Relaxed surfaces of Pd3S8 (R-3)

Miller indices refer to the conventional cell with roughly a = 8.5 Å, c = 9.9 Å. A slab's termination, or an adsorbate's site, needn't be the most stable one. Unless it was free, the lattice is the bulk crystal's, which may come from another functional.

A (10-11) slab with O2H added as an adsorbate (HO2Pd12S32), relaxed in r2SCAN with the first 22 atoms held:
47
Lattice="5.7111 5.8647 0 -6.0224 5.8647 0 0 0 24.266" pbc="T T F"
S 0.244 0.299 5.685
S 1.818 3.228 5.672
S 0.088 6.163 5.685
S 1.663 9.093 5.672
Pd -0.425 2.577 6.308
Pd -3.516 5.499 6.313
Pd 2.351 5.499 6.313
Pd -0.581 8.441 6.308
S -1.146 4.874 6.733
S 4.72 4.874 6.733
S -2.916 7.811 6.686
S 2.951 7.811 6.686
S 0.105 1.955 8.813
S -0.051 7.819 8.813
S -4.079 4.878 8.852
S 1.788 4.878 8.852
Pd -0.545 5.465 9.413
Pd 5.322 5.465 9.413
S -1.038 3.111 10.014
S -2.878 6.053 9.975
S 2.989 6.053 9.975
S -1.194 8.976 10.014
S 0.109 6.139 11.687
S 1.981 3.213 11.79
S -5.727 6.164 11.754
S 1.803 9.073 11.787
Pd -0.377 2.637 12.344
Pd -3.376 5.56 12.354
Pd 2.471 5.579 12.366
Pd -0.527 8.485 12.382
S -1.019 4.959 12.869
S -2.879 7.897 12.964
S 2.985 7.902 12.951
S -1.147 10.849 12.984
S 0.28 2.201 14.678
S -3.812 5.066 14.741
S 1.964 5.097 14.718
S 0.116 8.014 14.724
Pd -0.373 5.682 15.205
Pd 5.504 5.65 15.234
S -2.611 6.222 15.841
S 3.208 6.186 15.831
S -0.803 3.398 15.871
S -0.993 9.203 15.879
O -5.574 6.116 17.097
H -0.315 1.863 17.666
O -0.468 0.921 17.886
